Relaxed structures from a DFT study of XeF2 adsorbed on TiN(111), with a full layer of NH in the places of the next N

They can include metastable forms and reference structures, such as a clean host or a free molecule. Learned potentials proposed many of the starting structures, and made any amorphous part.

A slab (F2H12N48O12Ti48Xe), relaxed in r2SCAN+rVV10 with the first 48 atoms held:
123
Lattice="10.3475 0 0 -5.1737 8.9612 0 0 0 31" pbc="T T F"
O 1.725 0 5
O 6.898 0 5
O -0.862 1.494 5
O 4.311 1.494 5
O 1.725 2.987 5
O 6.898 2.987 5
O -0.862 4.481 5
O 4.311 4.481 5
O -3.449 5.974 5
O 1.725 5.974 5
O -0.862 7.468 5
O 4.311 7.468 5
Ti 3.449 0 5.95
Ti 8.623 0 5.95
Ti 0.862 1.494 5.95
Ti 6.036 1.494 5.95
Ti -1.725 2.987 5.95
Ti 3.449 2.987 5.95
Ti 0.862 4.481 5.95
Ti 6.036 4.481 5.95
Ti -1.725 5.974 5.95
Ti 3.449 5.974 5.95
Ti -4.311 7.468 5.95
Ti 0.862 7.468 5.95
N 0 0 7.17
N 5.174 0 7.17
N 2.587 1.494 7.17
N 7.761 1.494 7.17
N 0 2.987 7.17
N 5.174 2.987 7.17
N -2.587 4.481 7.17
N 2.587 4.481 7.17
N 0 5.974 7.17
N 5.174 5.974 7.17
N -2.587 7.468 7.17
N 2.587 7.468 7.17
Ti 1.725 0 8.389
Ti 6.898 0 8.389
Ti -0.862 1.494 8.389
Ti 4.311 1.494 8.389
Ti 1.725 2.987 8.389
Ti 6.898 2.987 8.389
Ti -0.862 4.481 8.389
Ti 4.311 4.481 8.389
Ti -3.449 5.974 8.389
Ti 1.725 5.974 8.389
Ti -0.862 7.468 8.389
Ti 4.311 7.468 8.389
N 0.863 1.487 9.612
N 6.037 1.496 9.61
N -1.717 2.976 9.6
N 3.458 3.002 9.6
N 0.863 4.48 9.61
N 6.036 4.487 9.613
N -1.731 5.978 9.61
N 3.455 5.978 9.612
N -4.31 7.469 9.611
N 0.85 7.468 9.596
N -1.732 8.96 9.61
N 3.457 8.959 9.611
Ti 2.61 1.537 10.802
Ti 7.777 1.488 10.826
Ti -0.003 2.975 10.834
Ti 5.173 3.002 10.835
Ti -2.565 4.442 10.799
Ti 2.601 4.49 10.826
Ti -0.012 5.986 10.825
Ti 2.544 7.47 10.795
Ti -0.012 8.952 10.824
Ti 5.2 6.02 10.882
Ti -2.63 7.471 10.877
Ti -5.148 8.924 10.88
N 1.746 0.031 12.021
N 6.899 -0.001 12.039
N 4.309 1.499 12.044
N 1.73 2.978 12.046
N 6.904 3 12.046
N -0.864 4.479 12.044
N -3.424 5.942 12.018
N 1.727 5.979 12.038
N -0.868 7.469 12.04
N 4.26 7.47 12.012
N -0.858 1.484 12.052
N 4.317 4.494 12.053
Ti 3.42 0.011 13.23
Ti -1.753 5.974 13.229
Ti 0.88 1.422 13.262
Ti 6.043 1.506 13.273
Ti -1.717 2.981 13.318
Ti 3.454 3.001 13.328
Ti 0.866 4.479 13.273
Ti 6.054 4.571 13.273
Ti 3.497 6.026 13.264
Ti 0.854 7.474 13.298
Ti 3.494 8.924 13.259
N 5.181 0.011 14.326
N 2.594 1.497 14.342
N 7.758 1.491 14.336
N 0.01 2.979 14.333
N 5.183 3.003 14.334
N -2.581 4.483 14.343
N 2.588 4.491 14.337
N 0.008 5.968 14.326
N 2.571 7.469 14.338
N 10.291 0.02 14.48
N 5.136 5.979 14.459
N -2.426 7.466 14.514
H 5.159 0.068 15.34
H -0.289 0.596 15.291
H 2.515 1.375 15.349
H 7.705 1.433 15.348
H 0.084 2.989 15.347
H 5.253 2.975 15.347
H 2.533 4.534 15.349
H 4.899 5.425 15.285
H -0.012 5.899 15.339
Ti -4.131 7.505 15.347
H -1.775 7.472 15.303
H -2.631 4.562 15.355
H 2.59 7.464 15.353
F -3.811 8.795 16.638
F 6.322 6.298 16.733
Xe -0.711 7.414 18.011

A slab (F2H12N48O12Ti48Xe), relaxed in r2SCAN+rVV10 with the first 48 atoms held:
123
Lattice="10.3475 0 0 -5.1737 8.9612 0 0 0 31" pbc="T T F"
O 1.725 0 5
O 6.898 0 5
O -0.862 1.494 5
O 4.311 1.494 5
O 1.725 2.987 5
O 6.898 2.987 5
O -0.862 4.481 5
O 4.311 4.481 5
O -3.449 5.974 5
O 1.725 5.974 5
O -0.862 7.468 5
O 4.311 7.468 5
Ti 3.449 0 5.95
Ti 8.623 0 5.95
Ti 0.862 1.494 5.95
Ti 6.036 1.494 5.95
Ti -1.725 2.987 5.95
Ti 3.449 2.987 5.95
Ti 0.862 4.481 5.95
Ti 6.036 4.481 5.95
Ti -1.725 5.974 5.95
Ti 3.449 5.974 5.95
Ti -4.311 7.468 5.95
Ti 0.862 7.468 5.95
N 0 0 7.17
N 5.174 0 7.17
N 2.587 1.494 7.17
N 7.761 1.494 7.17
N 0 2.987 7.17
N 5.174 2.987 7.17
N -2.587 4.481 7.17
N 2.587 4.481 7.17
N 0 5.974 7.17
N 5.174 5.974 7.17
N -2.587 7.468 7.17
N 2.587 7.468 7.17
Ti 1.725 0 8.389
Ti 6.898 0 8.389
Ti -0.862 1.494 8.389
Ti 4.311 1.494 8.389
Ti 1.725 2.987 8.389
Ti 6.898 2.987 8.389
Ti -0.862 4.481 8.389
Ti 4.311 4.481 8.389
Ti -3.449 5.974 8.389
Ti 1.725 5.974 8.389
Ti -0.862 7.468 8.389
Ti 4.311 7.468 8.389
N 3.45 0.005 9.609
N 0.863 1.496 9.608
N 6.038 1.496 9.61
N -1.723 2.989 9.609
N 3.457 2.989 9.612
N 0.862 4.48 9.61
N 6.039 4.482 9.61
N -1.727 5.981 9.61
N 3.45 5.973 9.61
N -4.312 7.469 9.608
N 0.862 7.468 9.609
N 3.447 8.958 9.609
Ti 5.176 0.005 10.831
Ti 10.341 0.008 10.816
Ti 2.588 1.506 10.817
Ti 7.771 1.49 10.818
Ti 0.004 2.99 10.847
Ti 5.191 2.993 10.831
Ti -2.577 4.489 10.818
Ti 2.588 4.475 10.819
Ti -0.004 5.973 10.818
Ti 5.177 5.977 10.832
Ti -2.591 7.484 10.82
Ti 2.582 7.461 10.818
N 6.9 0.004 12.044
N -0.862 1.493 12.048
N 4.311 1.496 12.045
N 6.887 2.988 12.046
N -0.861 4.485 12.048
N 4.312 4.481 12.046
N -3.448 5.974 12.044
N 1.731 5.987 12.042
N -0.86 7.466 12.037
N 4.314 7.473 12.036
N -3.444 8.952 12.042
N 1.727 2.99 12.052
Ti 3.493 0.003 13.331
Ti 8.635 0.012 13.266
Ti 0.862 1.496 13.291
Ti -1.728 2.993 13.278
Ti 3.435 2.994 13.275
Ti 0.861 4.49 13.292
Ti -1.714 5.975 13.267
Ti 3.49 5.987 13.331
Ti 6.035 7.439 13.344
Ti 0.861 7.511 13.345
Ti 6.011 1.464 13.361
Ti 6.009 4.528 13.366
N 0.001 0.006 14.347
N 2.581 1.496 14.347
N 7.768 1.5 14.345
N -0.003 2.991 14.343
N -2.579 4.477 14.338
N 2.581 4.483 14.347
N -0.001 5.974 14.349
N 5.173 5.982 14.293
N -2.578 7.47 14.346
N 2.594 7.471 14.348
N -0.001 8.96 14.288
N 5.168 2.99 14.357
H 2.607 1.451 15.362
H 7.763 1.456 15.36
H -0.012 2.984 15.358
H 5.133 2.986 15.373
H -2.577 4.511 15.353
H 2.604 4.518 15.362
H -0.033 6.061 15.363
H -2.504 7.466 15.362
H 2.667 7.47 15.364
H 5.143 8.865 15.359
H 4.851 6.505 15.761
H -0.307 8.48 15.763
F 4.601 6.9 16.62
F -0.551 8.116 16.637
Xe -2.65 5.612 17.973

A slab (F2H12N48O12Ti48Xe), relaxed in r2SCAN+rVV10 with the first 48 atoms held:
123
Lattice="10.3475 0 0 -5.1737 8.9612 0 0 0 31" pbc="T T F"
O 1.725 0 5
O 6.898 0 5
O -0.862 1.494 5
O 4.311 1.494 5
O 1.725 2.987 5
O 6.898 2.987 5
O -0.862 4.481 5
O 4.311 4.481 5
O -3.449 5.974 5
O 1.725 5.974 5
O -0.862 7.468 5
O 4.311 7.468 5
Ti 3.449 0 5.95
Ti 8.623 0 5.95
Ti 0.862 1.494 5.95
Ti 6.036 1.494 5.95
Ti -1.725 2.987 5.95
Ti 3.449 2.987 5.95
Ti 0.862 4.481 5.95
Ti 6.036 4.481 5.95
Ti -1.725 5.974 5.95
Ti 3.449 5.974 5.95
Ti -4.311 7.468 5.95
Ti 0.862 7.468 5.95
N 0 0 7.17
N 5.174 0 7.17
N 2.587 1.494 7.17
N 7.761 1.494 7.17
N 0 2.987 7.17
N 5.174 2.987 7.17
N -2.587 4.481 7.17
N 2.587 4.481 7.17
N 0 5.974 7.17
N 5.174 5.974 7.17
N -2.587 7.468 7.17
N 2.587 7.468 7.17
Ti 1.725 0 8.389
Ti 6.898 0 8.389
Ti -0.862 1.494 8.389
Ti 4.311 1.494 8.389
Ti 1.725 2.987 8.389
Ti 6.898 2.987 8.389
Ti -0.862 4.481 8.389
Ti 4.311 4.481 8.389
Ti -3.449 5.974 8.389
Ti 1.725 5.974 8.389
Ti -0.862 7.468 8.389
Ti 4.311 7.468 8.389
N 3.452 0.002 9.608
N 8.623 0 9.611
N 0.862 1.493 9.611
N 6.035 1.501 9.61
N -1.724 2.987 9.611
N 3.448 2.989 9.609
N 0.86 4.476 9.611
N 6.036 4.485 9.608
N -1.722 5.974 9.609
N 3.449 5.977 9.608
N -4.305 7.47 9.611
N 0.864 7.469 9.608
Ti 5.183 0.008 10.815
Ti 2.588 1.497 10.831
Ti 7.755 1.493 10.822
Ti -0.005 2.979 10.829
Ti 5.171 3.004 10.819
Ti -2.585 4.484 10.831
Ti 2.58 4.488 10.817
Ti 0.01 5.972 10.816
Ti 5.174 5.986 10.816
Ti -2.571 7.474 10.82
Ti 2.588 7.469 10.848
Ti 5.176 8.956 10.822
N 1.724 0.001 12.046
N 6.899 0.004 12.048
N -0.855 1.507 12.048
N 4.314 1.493 12.035
N 1.725 2.99 12.044
N 6.9 2.987 12.045
N -0.86 4.482 12.044
N 4.319 4.473 12.042
N 6.896 5.976 12.036
N -0.873 7.47 12.041
N 4.315 7.47 12.05
N 1.726 5.975 12.05
Ti 3.424 0.031 13.348
Ti 8.629 0.011 13.285
Ti 6.04 1.491 13.266
Ti 3.438 2.96 13.329
Ti 0.876 4.502 13.272
Ti 6.076 4.474 13.348
Ti -1.742 5.95 13.329
Ti 3.458 5.983 13.291
Ti 0.864 7.48 13.287
Ti 6.031 7.47 13.268
Ti 0.913 1.508 13.362
Ti -1.737 3.038 13.362
N 5.178 0.002 14.343
N 2.595 1.496 14.29
N 7.761 1.49 14.346
N 5.172 2.983 14.347
N -2.588 4.489 14.291
N 2.591 4.49 14.346
N 0.006 5.982 14.339
N 5.172 5.978 14.349
N -2.588 7.465 14.347
N 2.589 7.474 14.344
N 5.171 8.96 14.347
N 0.006 2.997 14.358
H 5.115 0.064 15.357
H 7.721 1.506 15.361
H 5.13 2.914 15.362
H 0.024 3.029 15.374
H 2.607 4.441 15.361
H -0.038 5.976 15.354
H 5.264 5.951 15.362
H -2.625 7.391 15.363
H 2.569 7.463 15.36
H -5.144 8.936 15.361
H 3.181 1.522 15.763
H -2.856 5.019 15.765
F 3.628 1.552 16.632
F -3.053 5.429 16.631
Xe -0.159 7.408 17.921

A slab (F2H12N48O12Ti48Xe), relaxed in r2SCAN+rVV10 with the first 48 atoms held:
123
Lattice="10.3475 0 0 -5.1737 8.9612 0 0 0 31" pbc="T T F"
O 1.725 0 5
O 6.898 0 5
O -0.862 1.494 5
O 4.311 1.494 5
O 1.725 2.987 5
O 6.898 2.987 5
O -0.862 4.481 5
O 4.311 4.481 5
O -3.449 5.974 5
O 1.725 5.974 5
O -0.862 7.468 5
O 4.311 7.468 5
Ti 3.449 0 5.95
Ti 8.623 0 5.95
Ti 0.862 1.494 5.95
Ti 6.036 1.494 5.95
Ti -1.725 2.987 5.95
Ti 3.449 2.987 5.95
Ti 0.862 4.481 5.95
Ti 6.036 4.481 5.95
Ti -1.725 5.974 5.95
Ti 3.449 5.974 5.95
Ti -4.311 7.468 5.95
Ti 0.862 7.468 5.95
N 0 0 7.17
N 5.174 0 7.17
N 2.587 1.494 7.17
N 7.761 1.494 7.17
N 0 2.987 7.17
N 5.174 2.987 7.17
N -2.587 4.481 7.17
N 2.587 4.481 7.17
N 0 5.974 7.17
N 5.174 5.974 7.17
N -2.587 7.468 7.17
N 2.587 7.468 7.17
Ti 1.725 0 8.389
Ti 6.898 0 8.389
Ti -0.862 1.494 8.389
Ti 4.311 1.494 8.389
Ti 1.725 2.987 8.389
Ti 6.898 2.987 8.389
Ti -0.862 4.481 8.389
Ti 4.311 4.481 8.389
Ti -3.449 5.974 8.389
Ti 1.725 5.974 8.389
Ti -0.862 7.468 8.389
Ti 4.311 7.468 8.389
N 3.444 0.002 9.611
N 8.622 0.002 9.611
N 0.863 1.496 9.611
N 6.03 1.495 9.609
N -1.721 2.983 9.611
N 3.449 2.99 9.609
N 0.867 4.477 9.61
N 6.039 4.483 9.607
N -1.722 5.972 9.611
N 3.454 5.981 9.608
N -4.307 7.474 9.611
N 0.862 7.467 9.609
Ti -0.002 0.01 10.826
Ti 2.588 1.505 10.825
Ti 7.742 1.493 10.817
Ti 0.002 2.991 10.835
Ti 5.18 2.998 10.83
Ti -2.58 4.47 10.829
Ti 2.601 4.5 10.816
Ti 0.009 5.965 10.831
Ti 5.188 5.982 10.813
Ti -2.577 7.462 10.822
Ti 2.581 7.472 10.831
Ti -0.009 8.956 10.814
N 1.725 0.002 12.042
N 6.911 0.003 12.044
N -0.85 1.495 12.045
N 4.316 1.491 12.036
N 1.719 2.977 12.046
N 6.902 2.991 12.049
N 4.307 4.473 12.045
N 1.723 5.976 12.05
N 6.89 5.985 12.045
N -0.864 7.484 12.047
N 4.313 7.465 12.036
N -0.863 4.486 12.05
Ti 3.445 0.035 13.335
Ti 8.677 0.012 13.335
Ti 6.05 1.504 13.271
Ti -1.721 3.001 13.279
Ti 3.425 2.954 13.328
Ti 0.861 4.491 13.279
Ti 6.026 4.483 13.299
Ti -1.72 5.98 13.282
Ti 3.445 5.972 13.273
Ti -4.328 7.496 13.33
Ti 0.876 7.482 13.297
Ti 0.893 1.456 13.441
N 5.184 0.003 14.348
N 2.607 1.493 14.301
N 7.759 1.5 14.343
N 5.178 2.99 14.341
N -2.587 4.487 14.345
N 2.587 4.485 14.342
N 0.002 5.977 14.34
N 5.17 5.969 14.346
N -2.58 7.458 14.341
N 2.589 7.466 14.343
N 5.169 8.943 14.299
N -0.005 3.002 14.355
H 5.143 0.076 15.362
H 7.765 1.471 15.359
H 5.099 2.904 15.353
H 0.003 2.984 15.371
H 2.604 4.458 15.358
H 7.738 4.493 15.36
H -0.002 5.992 15.355
H 5.123 6.053 15.359
H -2.624 7.502 15.355
H 2.689 7.477 15.356
H 3.209 1.546 15.77
H 4.876 8.407 15.773
F 3.682 1.603 16.625
F 4.635 7.992 16.623
Xe -1.028 7.237 17.897

A slab (F2H12N48O12Ti48Xe), relaxed in rev-vdW-DF2 with the first 48 atoms held:
123
Lattice="10.362 0 0 -5.181 8.9737 0 0 0 31.0434" pbc="T T F"
O 1.727 0 5.007
O 6.908 0 5.007
O -0.863 1.496 5.007
O 4.317 1.496 5.007
O 1.727 2.991 5.007
O 6.908 2.991 5.007
O -0.863 4.487 5.007
O 4.317 4.487 5.007
O -3.454 5.982 5.007
O 1.727 5.982 5.007
O -0.863 7.479 5.007
O 4.317 7.479 5.007
Ti 3.454 0 5.958
Ti 8.635 0 5.958
Ti 0.863 1.496 5.958
Ti 6.045 1.496 5.958
Ti -1.727 2.991 5.958
Ti 3.454 2.991 5.958
Ti 0.863 4.487 5.958
Ti 6.045 4.487 5.958
Ti -1.727 5.982 5.958
Ti 3.454 5.982 5.958
Ti -4.317 7.479 5.958
Ti 0.863 7.479 5.958
N 0 0 7.18
N 5.181 0 7.18
N 2.591 1.496 7.18
N 7.772 1.496 7.18
N 0 2.991 7.18
N 5.181 2.991 7.18
N -2.591 4.487 7.18
N 2.591 4.487 7.18
N 0 5.982 7.18
N 5.181 5.982 7.18
N -2.591 7.479 7.18
N 2.591 7.479 7.18
Ti 1.727 0 8.401
Ti 6.908 0 8.401
Ti -0.863 1.496 8.401
Ti 4.317 1.496 8.401
Ti 1.727 2.991 8.401
Ti 6.908 2.991 8.401
Ti -0.863 4.487 8.401
Ti 4.317 4.487 8.401
Ti -3.454 5.982 8.401
Ti 1.727 5.982 8.401
Ti -0.863 7.479 8.401
Ti 4.317 7.479 8.401
N 0.864 1.49 9.625
N 6.045 1.498 9.623
N -1.72 2.98 9.612
N 3.462 3.006 9.613
N 0.864 4.486 9.623
N 6.045 4.493 9.626
N -1.734 5.987 9.623
N 3.46 5.986 9.625
N -4.316 7.48 9.624
N 0.85 7.479 9.609
N -1.734 8.972 9.623
N 3.461 8.972 9.624
Ti 2.613 1.537 10.819
Ti 7.786 1.49 10.841
Ti -0.002 2.98 10.849
Ti 5.181 3.005 10.85
Ti -2.57 4.45 10.816
Ti 2.603 4.495 10.842
Ti -0.011 5.993 10.839
Ti 2.548 7.48 10.811
Ti -0.01 8.967 10.84
Ti 5.206 6.026 10.893
Ti -2.631 7.481 10.889
Ti -5.158 8.939 10.891
N 1.745 0.025 12.041
N -3.431 5.956 12.037
N 4.272 7.482 12.031
N 6.91 0 12.055
N -0.859 1.486 12.066
N 4.314 1.5 12.061
N 1.732 2.981 12.063
N 6.912 3.005 12.061
N -0.866 4.486 12.06
N 4.323 4.501 12.069
N 1.731 5.988 12.054
N -0.87 7.48 12.056
Ti 3.424 0.01 13.249
Ti -1.754 5.981 13.247
Ti 0.881 1.429 13.273
Ti 6.049 1.508 13.286
Ti -1.719 2.984 13.329
Ti 3.459 3.005 13.342
Ti 0.867 4.485 13.285
Ti 6.061 4.577 13.289
Ti 3.501 6.034 13.279
Ti 0.855 7.483 13.31
Ti 3.492 8.938 13.271
N 5.188 0.011 14.351
N 2.599 1.502 14.366
N 7.767 1.495 14.362
N 0.008 2.985 14.359
N 5.19 3.008 14.36
N -2.584 4.487 14.367
N 2.591 4.497 14.362
N 0.009 5.976 14.351
N 2.574 7.48 14.363
N 10.298 0.029 14.512
N 5.146 5.99 14.477
N -2.427 7.471 14.547
H -0.305 0.617 15.325
H 4.899 5.444 15.316
H -1.766 7.483 15.339
H 5.168 0.07 15.374
H 2.509 1.37 15.38
H 7.717 1.438 15.383
H 0.085 2.994 15.381
H 5.258 2.981 15.383
H 2.538 4.54 15.385
H -2.627 4.553 15.39
H -0.005 5.907 15.373
Ti -4.143 7.538 15.382
H 2.596 7.478 15.387
F -3.761 8.855 16.652
F 6.224 6.361 16.807
Xe -0.56 7.44 18.09

A slab (F2H12N48O12Ti48Xe), relaxed in vdW-DF2 with the first 48 atoms held:
123
Lattice="10.6041 0 0 -5.3021 9.1834 0 0 0 31.7688" pbc="T T F"
O 1.768 0 5.124
O 7.069 0 5.124
O -0.883 1.531 5.124
O 4.418 1.531 5.124
O 1.768 3.061 5.124
O 7.069 3.061 5.124
O -0.883 4.592 5.124
O 4.418 4.592 5.124
O -3.535 6.122 5.124
O 1.768 6.122 5.124
O -0.883 7.653 5.124
O 4.418 7.653 5.124
Ti 3.534 0 6.098
Ti 8.837 0 6.098
Ti 0.883 1.531 6.098
Ti 6.186 1.531 6.098
Ti -1.768 3.061 6.098
Ti 3.534 3.061 6.098
Ti 0.883 4.592 6.098
Ti 6.186 4.592 6.098
Ti -1.768 6.122 6.098
Ti 3.534 6.122 6.098
Ti -4.418 7.653 6.098
Ti 0.883 7.653 6.098
N 0 0 7.348
N 5.302 0 7.348
N 2.651 1.531 7.348
N 7.953 1.531 7.348
N 0 3.061 7.348
N 5.302 3.061 7.348
N -2.651 4.592 7.348
N 2.651 4.592 7.348
N 0 6.122 7.348
N 5.302 6.122 7.348
N -2.651 7.653 7.348
N 2.651 7.653 7.348
Ti 1.768 0 8.597
Ti 7.069 0 8.597
Ti -0.883 1.531 8.597
Ti 4.418 1.531 8.597
Ti 1.768 3.061 8.597
Ti 7.069 3.061 8.597
Ti -0.883 4.592 8.597
Ti 4.418 4.592 8.597
Ti -3.535 6.122 8.597
Ti 1.768 6.122 8.597
Ti -0.883 7.653 8.597
Ti 4.418 7.653 8.597
N 3.527 -0.001 9.847
N 0.884 1.525 9.849
N 6.187 1.532 9.848
N -1.76 3.048 9.836
N 3.543 3.077 9.836
N 0.884 4.591 9.848
N 6.187 4.597 9.849
N -1.775 6.125 9.846
N 3.539 6.127 9.848
N -4.417 7.654 9.848
N 0.869 7.653 9.832
N 3.541 9.18 9.847
Ti 7.973 1.52 11.094
Ti 2.678 1.587 11.068
Ti -0.003 3.045 11.104
Ti 5.3 3.079 11.104
Ti 7.978 4.54 11.066
Ti 2.669 4.605 11.094
Ti -0.017 6.138 11.092
Ti 2.596 7.654 11.061
Ti -0.018 9.171 11.09
Ti 5.334 6.177 11.162
Ti -2.708 7.656 11.158
Ti -5.271 9.136 11.16
N 1.795 0.041 12.312
N 4.416 1.536 12.338
N 9.726 1.518 12.349
N 1.775 3.054 12.339
N 7.077 3.07 12.338
N -0.886 4.588 12.338
N 4.425 4.607 12.348
N -3.506 6.082 12.311
N 1.766 6.128 12.33
N -0.89 7.654 12.335
N 4.356 7.654 12.304
N 1.765 9.181 12.331
Ti 3.5 0.008 13.553
Ti 0.901 1.443 13.588
Ti 6.193 1.542 13.6
Ti 0.887 4.588 13.601
Ti 6.203 4.691 13.594
Ti -1.802 6.122 13.551
Ti 3.594 6.178 13.589
Ti 0.878 7.657 13.642
Ti 3.596 9.137 13.588
Ti -1.762 3.054 13.668
Ti 3.539 3.076 13.674
N 5.313 0.009 14.664
N 2.659 1.536 14.682
N 7.951 1.528 14.675
N 0.008 3.053 14.672
N 5.309 3.074 14.671
N -2.645 4.591 14.682
N 2.65 4.598 14.675
N 0.01 6.116 14.663
N 2.635 7.653 14.679
N 10.554 0.007 14.83
N 5.257 6.123 14.821
N -2.501 7.654 14.874
H 5.287 0.066 15.682
H -0.292 0.565 15.656
H 2.6 1.44 15.696
H 7.904 1.465 15.692
H 0.084 3.057 15.69
H 5.386 3.061 15.689
H -2.694 4.672 15.698
H 2.599 4.654 15.693
H 5.015 5.573 15.652
H -0.016 6.053 15.681
Ti -4.23 7.667 15.742
H -1.852 7.654 15.669
H 2.659 7.652 15.698
F 6.552 6.389 17.111
F -3.98 8.966 17.084
Xe -0.632 7.622 18.472
